Relaxed point defects in AgInHg2Se4 (I-42m)

Each is one defect in a periodic cell, named by the atoms that it adds and removes. Nearby atoms may have rearranged, and its site needn't be the most stable one. Unless it was free, the lattice is the bulk crystal's, which may come from another functional.

Ag in place of one Se atom (Ag7Hg12In6Se23, charge -3), relaxed in r2SCAN:
48
Lattice="3.0841 -9.2522 -6.0571 3.0841 9.2522 -6.0571 9.2522 -3.0841 6.0571" pbc="T T T"
Ag 8.303 -0.12 -9.781
Hg 6.27 1.876 -9.732
Hg 6.087 -3.127 -8.946
Se 7.655 -1.453 -7.584
Se 4.576 -4.671 -7.454
Se 4.601 1.571 -7.353
In 5.19 -7.265 -6.634
Ag 9.219 -2.94 -6.097
In 6.099 -0.067 -6.029
Ag 3.178 -9.119 -5.905
Ag 2.976 -3.29 -5.845
Se 7.772 1.48 -4.689
Se 13.83 -4.627 -4.59
Se 4.614 4.702 -4.589
Se 7.875 -4.476 -4.47
Se 4.725 -1.694 -4.538
Se 10.835 -1.526 -4.545
Hg 6.395 -6.878 -4.05
Hg 6.191 3.031 -3.183
Hg 3.273 -0.107 -3.039
Hg 9.212 -0.03 -3
Hg 9.084 6.316 -3.01
Hg 12.393 -3.02 -2.922
Hg 6.298 -3.237 -2.783
Hg 9.268 -5.955 -2.736
Se 4.47 -4.722 -1.59
Se 4.683 1.595 -1.57
Se 7.777 -7.785 -1.465
Se 7.642 4.627 -1.485
Se 10.711 -10.753 -1.447
Se 1.541 -1.552 -1.447
Se 10.723 1.6 -1.449
Se 7.713 -1.476 -1.293
Se 10.913 -4.544 -1.22
Ag 6.219 -6.093 -0.157
In 3.142 -3.142 -0.063
In 9.177 3.127 0.003
In 9.294 -9.142 0.109
In 9.253 -3.033 0.129
Ag 5.977 0.046 0.111
Ag 12.224 0.036 0.115
Se 7.651 -4.565 1.524
Se 4.341 -1.469 1.522
Se 7.578 1.686 1.485
Se 10.738 -1.539 1.638
Se 10.859 -7.938 1.783
Hg 9.286 -6.156 2.99
Hg 9.1 0.181 3.029

Ag in place of one Se atom (Ag7Hg12In6Se23, charge -2, atomic moments summing to 0.7 μB), relaxed in r2SCAN:
48
Lattice="3.0841 -9.2522 -6.0571 3.0841 9.2522 -6.0571 9.2522 -3.0841 6.0571" pbc="T T T"
Ag 8.347 -0.013 -9.802
Hg 6.136 1.871 -9.835
Hg 6.155 -3.16 -8.899
Se 7.675 -1.389 -7.629
Se 4.604 -4.768 -7.434
Se 4.652 1.581 -7.445
In 5.223 -7.225 -6.441
Ag 9.238 -2.904 -6.146
In 6.113 -0.044 -6.036
Ag 3.218 -9.145 -5.941
Ag 3.03 -3.307 -5.872
Se 13.873 -4.645 -4.555
Se 4.744 -1.692 -4.568
Se 10.833 -1.512 -4.555
Se 7.698 1.512 -4.607
Se 4.598 4.665 -4.587
Se 7.893 -4.436 -4.485
Hg 6.302 -6.693 -3.859
Hg 3.246 -0.137 -3.102
Hg 6.131 3.07 -3.066
Hg 9.218 -0.021 -3.006
Hg 12.348 -3.047 -2.935
Hg 9.293 -5.975 -2.797
Hg 6.304 -3.234 -2.767
Se 4.441 -4.687 -1.589
Se 10.722 -10.78 -1.457
Se 1.532 -1.546 -1.461
Se 4.561 1.536 -1.496
Se 7.664 4.631 -1.464
Se 7.769 -7.747 -1.45
Se 10.737 1.589 -1.446
Se 7.725 -1.475 -1.298
Se 10.92 -4.573 -1.237
Ag 6.129 -6.115 -0.134
In 3.127 -3.12 -0.03
In 9.212 3.127 0.021
In 9.294 -9.15 0.078
In 9.258 -3.056 0.107
Ag 5.998 0.011 0.104
Ag 12.252 -0.001 0.066
Se 7.652 -4.59 1.496
Se 4.334 -1.45 1.548
Se 7.607 1.661 1.48
Se 10.767 -1.557 1.599
Se 10.869 -7.936 1.744
Hg 9.263 -6.176 2.989
Hg 6.029 -2.963 3.001
Hg 9.111 0.126 3.007

Ag in place of one In atom (Ag7Hg12In5Se24, charge -2), relaxed in r2SCAN:
48
Lattice="3.0841 -9.2522 -6.0571 3.0841 9.2522 -6.0571 9.2522 -3.0841 6.0571" pbc="T T T"
Ag 6.134 0.023 -12.037
Hg 6.306 -3.047 -9.071
Hg 9.2 -0.131 -9.08
Hg 6.051 3.032 -9.055
Se 4.657 -4.619 -7.543
Se 7.698 -1.527 -7.505
Se 4.623 1.541 -7.498
In 6.161 -6.164 -6.061
Ag 3.092 -3.072 -6.052
Ag 9.205 -3.094 -6.079
Ag 6.166 0.007 -6.056
In 12.285 0.006 -6.071
In 6.172 6.118 -6.055
Ag 9.281 3.073 -6.012
Se 4.654 -7.672 -4.571
Se 7.664 -4.633 -4.572
Se 4.623 -1.534 -4.622
Se 10.758 -1.516 -4.616
Se 7.711 1.533 -4.625
Se 4.661 4.591 -4.59
Se 13.844 -4.654 -4.538
Hg 9.198 0.095 -3.066
Hg 6.292 3.022 -3.058
Hg 9.239 -6.146 -3.021
Hg 6.025 -3.039 -3.046
Hg 12.373 -2.943 -3.014
Hg 3.143 -0.132 -3.029
Hg 12.362 3.066 -3.001
Se 10.77 -10.765 -1.464
Se 7.701 -7.737 -1.516
Se 4.602 -4.664 -1.463
Se 10.792 -4.59 -1.496
Se 7.742 -1.585 -1.501
Se 4.59 1.58 -1.493
Se 1.53 -1.56 -1.399
Se 10.779 1.566 -1.44
Se 7.739 4.627 -1.444
Ag 6.199 0.027 -0.065
In 9.271 -3.073 -0.014
Ag 12.328 -0.027 -0.009
In 9.269 3.104 0.018
Se 10.754 -7.715 1.424
Se 4.646 -1.564 1.404
Se 7.756 -4.602 1.475
Se 10.792 -1.585 1.499
Se 7.727 1.561 1.467
Hg 6.161 -3.081 3.022
Hg 9.289 0.004 3.032

Ag in place of one In atom (Ag7Hg12In5Se24, charge -1, atomic moments summing to 0.8 μB), relaxed in r2SCAN:
48
Lattice="3.0841 -9.2522 -6.0571 3.0841 9.2522 -6.0571 9.2522 -3.0841 6.0571" pbc="T T T"
Ag 6.136 0.025 -12.049
Hg 6.285 -3.058 -9.072
Hg 9.22 -0.11 -9.1
Hg 6.07 3.039 -9.07
Se 4.654 -4.614 -7.538
Se 7.684 -1.495 -7.516
Se 4.643 1.515 -7.505
In 6.166 -6.16 -6.061
Ag 3.082 -3.071 -6.054
Ag 9.201 -3.078 -6.088
In 12.297 0.005 -6.072
In 6.17 6.126 -6.055
Ag 6.166 0.007 -6.039
Ag 9.277 3.074 -6.03
Se 4.653 -7.673 -4.574
Se 7.669 -4.616 -4.577
Se 4.613 -1.531 -4.622
Se 10.761 -1.516 -4.609
Se 7.724 1.537 -4.619
Se 4.658 4.59 -4.586
Se 13.85 -4.648 -4.543
Hg 9.242 -6.149 -3.025
Hg 6.03 -3.042 -3.045
Hg 12.357 -2.976 -3.015
Hg 3.134 -0.125 -3.017
Hg 9.196 0.077 -3.047
Hg 6.279 3.015 -3.049
Hg 12.361 3.078 -3.002
Se 10.778 -10.765 -1.467
Se 7.704 -7.733 -1.511
Se 4.6 -4.659 -1.464
Se 10.787 -4.596 -1.489
Se 7.739 -1.591 -1.497
Se 4.592 1.576 -1.49
Se 1.529 -1.557 -1.401
Se 10.79 1.555 -1.441
Se 7.73 4.634 -1.448
Ag 6.196 0.017 -0.072
In 9.268 -3.076 0
Ag 12.335 -0.038 -0.013
In 9.263 3.099 0.026
Se 10.759 -7.718 1.439
Se 4.645 -1.563 1.412
Se 7.747 -4.611 1.474
Se 10.799 -1.583 1.498
Se 7.72 1.555 1.462
Hg 6.172 -3.077 3.019
Hg 9.285 0.011 3.033

Hg in place of one In atom (Ag6Hg13In5Se24, charge -1), relaxed in r2SCAN:
48
Lattice="3.0841 -9.2522 -6.0571 3.0841 9.2522 -6.0571 9.2522 -3.0841 6.0571" pbc="T T T"
Ag 6.15 0.011 -12.077
Hg 6.223 -3.06 -9.087
Hg 9.232 -0.057 -9.095
Hg 6.12 3.05 -9.067
Se 7.739 -1.566 -7.553
Se 4.645 -4.624 -7.536
Se 4.581 1.572 -7.544
In 6.163 -6.158 -6.063
Ag 9.233 -3.103 -6.055
Hg 6.164 0 -6.067
In 12.307 0 -6.066
In 6.168 6.134 -6.056
Ag 3.075 3.088 -6.04
Se 4.647 -7.682 -4.59
Se 7.678 -4.639 -4.576
Se 13.847 -4.648 -4.575
Se 4.591 -1.574 -4.576
Se 10.774 -1.521 -4.608
Se 7.739 1.566 -4.576
Se 4.652 4.614 -4.583
Hg 9.248 -6.164 -3.025
Hg 6.111 -3.057 -3.028
Hg 12.348 -3.022 -3.035
Hg 3.11 -0.066 -3.023
Hg 9.234 0.049 -3.042
Hg 6.227 3.049 -3.034
Se 10.773 -10.772 -1.467
Se 7.709 -7.729 -1.493
Se 4.606 -4.64 -1.468
Se 10.784 -4.6 -1.486
Se 7.739 -1.566 -1.479
Se 4.597 1.569 -1.475
Se 10.784 1.564 -1.452
Se 7.733 4.622 -1.456
Se 1.54 -1.561 -1.426
Ag 6.192 -6.159 0.021
Ag 12.319 -6.175 -0.001
In 9.266 -3.077 -0.007
Ag 6.181 0.012 -0.026
In 9.255 3.09 0.001
Se 10.761 -7.73 1.447
Se 4.63 -1.566 1.429
Se 7.747 -4.602 1.472
Se 10.787 -1.571 1.487
Se 7.726 1.556 1.464
Hg 9.272 -6.177 3.04
Hg 6.164 -3.082 3.024
Hg 9.272 0.001 3.032

In in place of one Se atom (Ag6Hg12In7Se23, charge +1), relaxed in r2SCAN:
48
Lattice="3.0841 -9.2522 -6.0571 3.0841 9.2522 -6.0571 9.2522 -3.0841 6.0571" pbc="T T T"
In 6.795 0.519 -9.745
Hg 6.273 -3.31 -8.796
Hg 5.745 3.363 -8.746
Se 7.675 -1.318 -7.73
Se 4.542 1.389 -7.478
Se 4.687 -4.847 -7.33
Ag 9.251 -2.88 -6.226
Ag 3.175 -3.103 -6.051
In 6.454 -6.235 -5.968
In 6.174 -0.086 -5.98
In 6.19 6.18 -6.012
Se 7.779 1.485 -4.662
Se 7.865 -4.475 -4.617
Se 10.764 -1.461 -4.603
Se 4.613 4.629 -4.607
Se 4.632 -1.557 -4.514
Se 13.776 -4.888 -4.419
Hg 6.63 -8.315 -4.191
Hg 12.178 -3.141 -3.166
Hg 6.286 3.105 -3.192
Hg 6.233 -3.103 -3.012
Hg 3.148 0.074 -2.957
Hg 12.286 3.148 -3.005
Hg 9.207 -6.082 -2.898
Hg 9.181 -0.015 -2.929
Hg 9.329 6.144 -2.926
Se 7.686 -7.822 -1.587
Se 4.82 1.567 -1.557
Se 4.612 -4.644 -1.453
Se 10.768 1.563 -1.461
Se 7.695 4.613 -1.459
Se 10.844 -10.763 -1.406
Se 10.83 -4.614 -1.389
Se 7.683 -1.552 -1.37
Se 1.587 -1.53 -1.436
Ag 6.27 -6.228 -0.075
Ag 11.994 5.796 -0.118
In 9.223 -9.232 -0.037
In 9.264 -3.083 0.029
Ag 12.3 -0.003 0.015
In 9.147 3.005 0
Ag 6.036 -0.063 0.172
Se 10.755 -7.675 1.445
Se 7.689 -4.612 1.45
Se 10.805 -1.577 1.497
Se 4.519 -1.634 1.648
Se 7.655 1.538 1.55
Hg 9.295 0.019 2.991

In in place of one Se atom (Ag6Hg12In7Se23, charge +3), relaxed in r2SCAN:
48
Lattice="3.0841 -9.2522 -6.0571 3.0841 9.2522 -6.0571 9.2522 -3.0841 6.0571" pbc="T T T"
In 6.788 0.593 -9.834
Hg 6.072 -3.298 -9.322
Hg 9.691 -0.383 -8.635
Hg 5.778 3.577 -8.65
Se 4.698 1.345 -7.714
Se 7.538 -1.549 -7.647
Se 4.614 -4.627 -7.517
In 6.646 -5.728 -6.447
Ag 3.231 3.039 -6.252
Ag 9.161 -3.091 -6.136
Ag 3.171 -3 -6.037
In 6.193 0.008 -5.979
Se 10.735 -1.47 -4.719
Se 7.782 1.536 -4.652
Se 4.696 4.565 -4.67
Se 4.604 -1.442 -4.551
Se 13.728 -4.687 -4.548
Se 7.72 -4.561 -4.473
Hg 9.369 -6.2 -3.099
Hg 11.975 -3.116 -3.144
Hg 6.306 3.059 -3.092
Hg 6.105 -2.93 -2.998
Hg 9.281 0.028 -3.011
Hg 3.011 0.136 -3.045
Se 10.851 -10.699 -1.478
Se 1.625 -1.503 -1.457
Se 7.75 -1.514 -1.479
Se 4.697 1.555 -1.504
Se 10.851 1.568 -1.516
Se 7.725 4.653 -1.499
Se 7.814 -7.663 -1.434
Se 10.769 -4.652 -1.424
Se 4.67 -4.538 -1.39
Ag 12.034 5.876 -0.249
In 9.227 3.035 -0.109
In 9.333 -9.223 0.04
Ag 6.236 -6.142 0.001
In 9.257 -3.05 -0.021
Ag 6.24 0.026 0.004
In 3.106 -3.011 0.071
Se 10.865 -1.493 1.331
Se 10.824 -7.622 1.446
Se 7.739 -4.562 1.449
Se 7.784 1.532 1.448
Se 4.695 -1.511 1.474
Hg 9.358 -0.053 2.933
Hg 9.248 -6.056 3.028
Hg 6.256 -3.077 3.065

In in place of one Se atom (Ag6Hg12In7Se23, charge -1), relaxed in r2SCAN:
48
Lattice="3.0841 -9.2522 -6.0571 3.0841 9.2522 -6.0571 9.2522 -3.0841 6.0571" pbc="T T T"
In 6.848 0.602 -9.719
Hg 6.247 -3.154 -8.956
Se 7.69 -1.341 -7.65
Se 4.848 1.532 -7.644
Se 4.737 -4.709 -7.455
Ag 9.21 -2.947 -6.182
In 12.243 0.079 -6.065
Ag 3.198 2.976 -6.137
In 6.188 6.094 -6.053
Ag 3.159 -3.167 -5.986
In 6.081 -0.097 -6.006
In 6.153 -6.194 -5.65
Se 10.794 -1.534 -4.594
Se 7.693 1.494 -4.637
Se 4.601 4.609 -4.604
Se 13.68 -4.805 -4.452
Se 7.824 -4.472 -4.515
Se 4.646 -1.586 -4.441
Hg 6.66 -8.548 -4.213
Hg 3.769 -5.745 -4.228
Hg 6.136 2.99 -3.082
Hg 9.207 -0.026 -3.036
Hg 12.294 -2.986 -2.899
Hg 3.158 0.069 -2.944
Hg 12.264 3.103 -2.856
Hg 9.162 -6.091 -2.808
Hg 6.215 -3.198 -2.763
Hg 9.353 6.062 -2.833
Se 4.438 -4.732 -1.558
Se 7.577 -7.807 -1.546
Se 10.809 -10.715 -1.387
Se 10.821 -4.59 -1.352
Se 1.569 -1.514 -1.385
Se 10.718 1.497 -1.385
Se 4.61 1.648 -1.382
Se 7.659 4.546 -1.436
Se 7.728 -1.508 -1.346
Ag 6.141 -6.124 -0.078
Ag 12.002 5.877 -0.068
In 9.252 -3.079 0.093
Ag 5.991 -0.071 0.13
In 9.105 2.972 0.061
Se 10.586 -7.618 1.479
Se 7.699 -4.644 1.49
Se 10.826 -1.543 1.494
Se 4.609 -1.808 1.598
Se 7.588 1.517 1.593
Hg 9.313 0.065 3.03

In in place of one Se atom (Ag6Hg12In7Se23, charge -3), loosely relaxed in r2SCAN:
48
Lattice="3.0841 -9.2522 -6.0571 3.0841 9.2522 -6.0571 9.2522 -3.0841 6.0571" pbc="T T T"
Hg 8.876 -0.09 -9.156
Hg 6.089 2.762 -9.231
Hg 6.313 -2.962 -9.081
Se 4.692 -4.485 -7.604
Se 4.521 1.5 -7.253
Se 7.707 -1.695 -7.22
In 6.101 -6.238 -6.185
Ag 3.091 -3.089 -6.037
In 6.143 -0.055 -5.965
Ag 2.994 3.153 -5.867
Ag 9.427 -3.183 -5.835
In 4.415 -7.946 -4.84
Se 7.791 1.513 -4.651
Se 7.68 -4.721 -4.626
Se 4.693 4.719 -4.596
Se 13.802 -4.624 -4.505
Se 4.636 -1.574 -4.488
Se 10.898 -1.487 -4.495
Hg 6.318 3.141 -3.147
Hg 9.091 -6.246 -2.959
Hg 6.176 -3.249 -2.992
Hg 9.227 -0.02 -2.982
Hg 3.166 0.063 -2.974
Hg 12.323 3.101 -2.954
Hg 12.326 -3.056 -2.851
Se 4.779 1.65 -1.574
Se 7.614 -7.864 -1.494
Se 4.502 -4.708 -1.533
Se 7.704 -1.606 -1.456
Se 10.774 -10.684 -1.443
Se 10.71 -4.661 -1.447
Se 1.6 -1.511 -1.434
Se 10.75 1.575 -1.393
Se 7.788 4.634 -1.447
Ag 12.02 5.916 -0.244
Ag 6.226 -6.102 -0.11
In 3.21 -3.068 -0.011
In 9.243 -3.097 0.035
Ag 6.118 -0.02 -0.023
In 9.245 -9.132 0.062
In 9.206 3.071 0.082
Se 10.737 -7.618 1.516
Se 7.716 -4.627 1.478
Se 4.659 -1.576 1.5
Se 7.649 1.546 1.495
Se 10.701 -1.575 1.568
Hg 6.224 -3.037 3.025
Hg 9.26 0.132 3.092

In in place of one Se atom (Ag6Hg12In7Se23, charge +2, atomic moments summing to 0.7 μB), loosely relaxed in r2SCAN:
48
Lattice="3.0841 -9.2522 -6.0571 3.0841 9.2522 -6.0571 9.2522 -3.0841 6.0571" pbc="T T T"
In 6.644 0.314 -9.552
Hg 6.306 -3.41 -8.775
Hg 5.72 3.684 -8.734
Se 7.666 -1.374 -7.666
Se 4.757 1.346 -7.723
Se 4.663 -4.868 -7.33
Ag 9.279 -2.994 -6.22
Ag 3.204 2.976 -6.156
In 6.431 -6.251 -5.999
Ag 3.204 -3.109 -6.037
In 6.169 -0.09 -5.913
Se 10.702 -1.417 -4.652
Se 7.832 -4.538 -4.608
Se 7.756 1.511 -4.634
Se 4.62 4.607 -4.632
Se 4.601 -1.541 -4.482
Se 13.807 -4.85 -4.349
Hg 6.376 -8.39 -4.174
Hg 11.998 -3.141 -3.232
Hg 6.266 3.132 -3.149
Hg 6.242 -3.087 -3.028
Hg 9.251 -6.112 -2.873
Hg 9.169 0.045 -2.9
Hg 3.076 0.075 -2.895
Se 7.66 -7.836 -1.657
Se 4.811 1.531 -1.518
Se 10.85 1.537 -1.455
Se 7.775 4.595 -1.474
Se 10.913 -10.727 -1.413
Se 4.639 -4.585 -1.378
Se 10.854 -4.62 -1.38
Se 1.542 -1.543 -1.418
Se 7.695 -1.547 -1.387
In 9.201 -9.246 -0.105
Ag 6.278 -6.284 -0.087
In 9.279 -3.066 0.017
In 9.238 3.001 -0.01
Ag 12 5.849 -0.048
In 3.111 -3.01 0.091
Ag 6.079 -0.1 0.212
Se 10.67 -7.624 1.383
Se 7.648 -4.566 1.405
Se 10.886 -1.57 1.432
Se 7.7 1.563 1.523
Se 4.497 -1.575 1.72
Hg 9.35 0.028 2.899
Hg 9.123 -6.043 3.009
Hg 6.307 -3.064 3.161

In in place of one Se atom (Ag6Hg12In7Se23, charge -2, atomic moments summing to 0.6 μB), loosely relaxed in r2SCAN:
48
Lattice="3.0841 -9.2522 -6.0571 3.0841 9.2522 -6.0571 9.2522 -3.0841 6.0571" pbc="T T T"
Hg 8.883 -0.1 -9.164
Hg 6.018 2.75 -9.232
Hg 6.312 -2.955 -9.073
Se 4.69 -4.487 -7.603
Se 7.711 -1.684 -7.228
Se 4.523 1.49 -7.25
In 6.109 -6.227 -6.191
Ag 3.088 -3.093 -6.038
In 6.141 -0.066 -5.95
Ag 9.42 -3.185 -5.858
Ag 2.997 3.154 -5.881
In 4.428 -7.911 -4.814
Se 7.68 -4.717 -4.621
Se 7.785 1.508 -4.643
Se 4.686 4.712 -4.59
Se 13.797 -4.635 -4.508
Se 4.629 -1.589 -4.481
Se 10.887 -1.498 -4.499
Hg 6.308 3.133 -3.139
Hg 9.089 -6.239 -2.953
Hg 6.179 -3.249 -2.978
Hg 9.23 -0.018 -2.983
Hg 3.174 0.076 -2.988
Hg 12.33 -3.053 -2.855
Hg 12.322 3.138 -2.947
Se 4.776 1.641 -1.564
Se 7.628 -7.871 -1.491
Se 4.493 -4.721 -1.544
Se 10.717 -4.663 -1.451
Se 7.71 -1.603 -1.459
Se 7.791 4.632 -1.458
Se 10.784 -10.662 -1.435
Se 1.624 -1.502 -1.413
Se 10.76 1.577 -1.406
Ag 12.01 5.909 -0.261
Ag 6.215 -6.116 -0.113
In 3.214 -3.089 -0.003
In 9.248 -3.102 0.031
Ag 6.124 -0.026 -0.016
In 9.244 -9.133 0.081
In 9.208 3.067 0.067
Se 10.73 -7.603 1.535
Se 7.708 -4.626 1.473
Se 4.666 -1.586 1.5
Se 7.648 1.553 1.485
Se 10.708 -1.574 1.559
Hg 6.232 -3.031 3.034
Hg 9.275 0.144 3.068

In in place of one Ag atom (Ag5Hg12In7Se24, charge +2), relaxed in r2SCAN:
48
Lattice="3.0841 -9.2522 -6.0571 3.0841 9.2522 -6.0571 9.2522 -3.0841 6.0571" pbc="T T T"
Hg 6.294 -3.142 -9.033
Hg 9.332 -0.129 -9
Hg 6.048 3.157 -9.013
Se 4.625 -4.591 -7.518
Se 7.681 -1.522 -7.477
Se 4.635 1.518 -7.5
In 6.142 -6.169 -6.11
Ag 9.18 -3.125 -6.003
In 6.148 0 -6.014
In 12.333 -0.006 -6.024
Ag 3.084 3.066 -6.044
In 6.172 6.171 -6.01
Se 4.614 -7.719 -4.557
Se 7.626 -4.686 -4.573
Se 13.88 -4.615 -4.564
Se 4.616 -1.537 -4.57
Se 10.764 -1.529 -4.625
Se 7.703 1.544 -4.61
Se 4.641 4.615 -4.601
Hg 3.176 0.111 -3.076
Hg 12.204 3.026 -3.093
Hg 9.196 6.036 -3.084
Hg 9.245 -6.159 -3.047
Hg 6.172 -3.07 -3.012
Hg 12.245 -2.958 -2.98
Hg 9.215 0.009 -3.039
Hg 6.196 3.061 -3.032
Se 10.809 -10.794 -1.51
Se 7.751 -7.748 -1.483
Se 4.578 -4.588 -1.473
Se 10.793 -4.621 -1.505
Se 1.534 -1.537 -1.497
Se 7.72 -1.546 -1.473
Se 10.783 1.526 -1.46
Se 4.641 1.559 -1.432
Se 7.687 4.63 -1.439
Ag 6.159 -6.18 -0.053
In 9.258 -3.092 -0.057
In 9.26 3.091 -0.057
Ag 12.325 -6.127 0.006
Ag 6.234 0.025 0.023
In 12.334 6.169 0
Se 10.776 -7.69 1.448
Se 7.716 -4.618 1.399
Se 10.779 -1.585 1.435
Se 4.66 -1.546 1.453
Se 7.767 1.592 1.472
Hg 9.389 0.073 2.936

In in place of one Hg atom (Ag6Hg11In7Se24, charge +1), loosely relaxed in r2SCAN:
48
Lattice="3.0841 -9.2522 -6.0571 3.0841 9.2522 -6.0571 9.2522 -3.0841 6.0571" pbc="T T T"
Hg 6.15 -3.099 -9.089
Hg 9.32 -0.066 -9.017
Se 4.679 1.548 -7.597
Se 4.615 -4.633 -7.519
Se 7.683 -1.544 -7.525
In 6.16 -6.134 -6.064
Ag 9.248 -3.089 -6.05
In 6.197 0.007 -6.055
In 12.343 -0.04 -6.068
Ag 3.11 3.077 -6.073
Ag 9.221 3.084 -6.081
Ag 3.087 -9.22 -6.033
Ag 3.087 -3.1 -6.012
In 6.122 6.161 -6.049
Se 7.712 -4.658 -4.581
Se 13.877 -4.643 -4.604
Se 4.628 -1.497 -4.604
Se 10.788 -1.518 -4.589
Se 7.688 1.547 -4.584
Se 4.63 4.621 -4.581
Se 4.629 -7.66 -4.518
Hg 12.29 -3.134 -3.092
Hg 6.216 -3.038 -3.102
In 3.085 -6.173 -3.035
Hg 9.296 -6.181 -3.021
Hg 3.077 0.03 -3.031
Hg 9.226 0.004 -3.016
Hg 6.161 3.078 -2.992
Hg 12.283 3.14 -2.966
Hg 9.256 6.148 -3.034
Se 10.794 -10.785 -1.488
Se 4.562 -4.622 -1.54
Se 7.703 -1.56 -1.458
Se 1.554 -1.528 -1.459
Se 10.78 1.539 -1.466
Se 7.724 4.619 -1.464
Se 7.746 -7.714 -1.448
Se 10.805 -4.621 -1.447
Se 4.588 1.557 -1.442
In 9.253 -3.088 -0.01
Ag 6.164 0.009 0.011
In 9.253 3.082 -0.009
Se 7.715 -4.63 1.435
Se 4.608 -1.573 1.443
Se 10.79 -1.553 1.437
Se 10.796 -7.767 1.535
Se 7.729 1.551 1.455
Hg 9.269 -0.003 3.003

Hg in place of one Ag atom (Ag15Hg33In16Se64, charge +1), relaxed in r2SCAN:
128
Lattice="0 -12.3363 -12.1143 -12.3363 0 -12.1143 12.3363 0 -12.1143" pbc="T T T"
Se -1.529 -10.811 -31.731
Se -4.639 -10.818 -28.814
Se 1.53 -10.806 -28.815
Se -1.519 -7.699 -28.815
Hg 0.001 -9.26 -27.255
Hg 6.163 -9.256 -27.263
Hg 3.085 -6.181 -27.261
Se -7.711 -10.781 -25.683
Se -1.554 -10.782 -25.689
Se 4.606 -10.777 -25.696
Se -4.615 -7.722 -25.677
Se 1.556 -7.728 -25.694
Se -1.556 -4.624 -25.684
In -3.08 -9.257 -24.228
In 3.079 -9.255 -24.23
In 9.249 -9.244 -24.207
Ag -6.167 -6.167 -24.218
Ag 0 -6.191 -24.235
In 3.089 -3.09 -24.204
Se -4.606 -10.781 -22.757
Se 1.555 -10.783 -22.764
Se 7.71 -10.778 -22.772
Se -7.737 -7.739 -22.759
Se -1.557 -7.729 -22.758
Se 4.613 -7.722 -22.774
Se -4.595 -4.597 -22.759
Se 1.554 -4.624 -22.767
Se -10.76 -10.767 -22.706
Se -1.57 -1.562 -22.715
Hg 9.202 -12.277 -21.165
Hg -6.155 -9.252 -21.209
Hg 0.003 -9.259 -21.213
Hg 6.152 -9.24 -21.198
Hg 12.282 -9.213 -21.159
Hg -3.079 -6.175 -21.208
Hg 3.096 -6.184 -21.197
Hg 0.056 -3.119 -21.17
Hg 3.138 -0.061 -21.156
Se -7.696 -10.8 -19.633
Se -1.53 -10.804 -19.638
Se 4.638 -10.815 -19.639
Se -10.802 -7.698 -19.635
Se -4.639 -7.694 -19.637
Se 1.52 -7.696 -19.638
Se 7.698 -7.698 -19.638
Se -7.696 -4.642 -19.636
Se -1.532 -4.633 -19.639
Se 4.638 -4.637 -19.636
Se -4.639 -1.533 -19.636
Se 1.524 -1.524 -19.617
Ag -9.25 -9.251 -18.174
Ag -3.086 -9.251 -18.185
Ag 3.089 -9.247 -18.19
Ag 9.246 -9.247 -18.166
In -6.167 -6.169 -18.173
In 0 -6.164 -18.177
In 6.168 -6.169 -18.174
Ag -3.083 -3.085 -18.175
Ag 3.09 -3.089 -18.167
In -0.003 0.001 -18.147
Se -4.635 -10.803 -16.703
Se 1.531 -10.819 -16.72
Se -7.693 -7.697 -16.704
Se -1.533 -7.695 -16.708
Se 4.639 -7.699 -16.702
Se -10.802 -4.642 -16.703
Se -4.638 -4.641 -16.706
Se 1.52 -4.639 -16.702
Se 7.699 -4.64 -16.702
Se -7.695 -1.538 -16.704
Se -1.53 -1.532 -16.699
Se 4.64 -1.52 -16.702
Hg 3.137 -12.286 -15.183
Hg 0.07 -9.2 -15.205
Hg 6.189 -9.241 -15.155
Hg 3.097 -6.151 -15.158
Hg 9.241 -6.19 -15.156
Hg 6.151 -3.098 -15.157
Hg 12.278 -3.134 -15.189
Hg 9.213 -0.06 -15.187
Hg -3.077 -6.157 -15.148
Hg -6.151 -3.086 -15.145
Hg 0.003 -3.079 -15.141
Hg -3.076 -0.001 -15.14
Hg 3.078 -0.002 -15.142
Se -1.571 -10.752 -13.632
Se -4.598 -7.735 -13.584
Se 1.554 -7.711 -13.571
Se -7.737 -4.599 -13.583
Se -1.556 -4.608 -13.579
Se 4.613 -4.614 -13.565
Se -10.763 -1.575 -13.623
Se -4.607 -1.557 -13.578
Se 1.552 -1.553 -13.574
Se 7.71 -1.552 -13.572
Hg 0.004 -12.322 -12.128
In 3.086 -9.249 -12.139
Ag -6.167 -6.168 -12.14
Ag 0.001 -6.149 -12.122
In -3.079 -3.082 -12.115
In 3.078 -3.081 -12.116
In 9.25 -3.083 -12.139
Ag -6.145 0 -12.12
Ag 0 0 -12.121
Ag 6.144 0.001 -12.123
Se -1.55 -7.715 -10.653
Se -4.611 -4.617 -10.659
Se -7.709 -1.557 -10.653
Se 1.558 -4.611 -10.646
Se -1.552 -1.556 -10.65
Se 4.608 -1.559 -10.646
Hg -3.089 -6.156 -9.085
Hg 3.086 -6.161 -9.095
Hg -6.147 -3.099 -9.083
Hg 0.002 -3.081 -9.1
Hg 6.159 -3.086 -9.096
Hg -3.072 -0.002 -9.098
Hg 3.08 0 -9.1
Se -1.52 -4.64 -7.524
Se -4.638 -1.52 -7.524
Se 1.533 -1.534 -7.527
In 0 -6.17 -6.058
Ag -3.089 -3.092 -6.077
Ag 3.086 -3.089 -6.07
In -6.166 0.001 -6.057
In 0.004 -0.001 -6.087
In 6.167 0 -6.058
Se -1.522 -1.526 -4.608
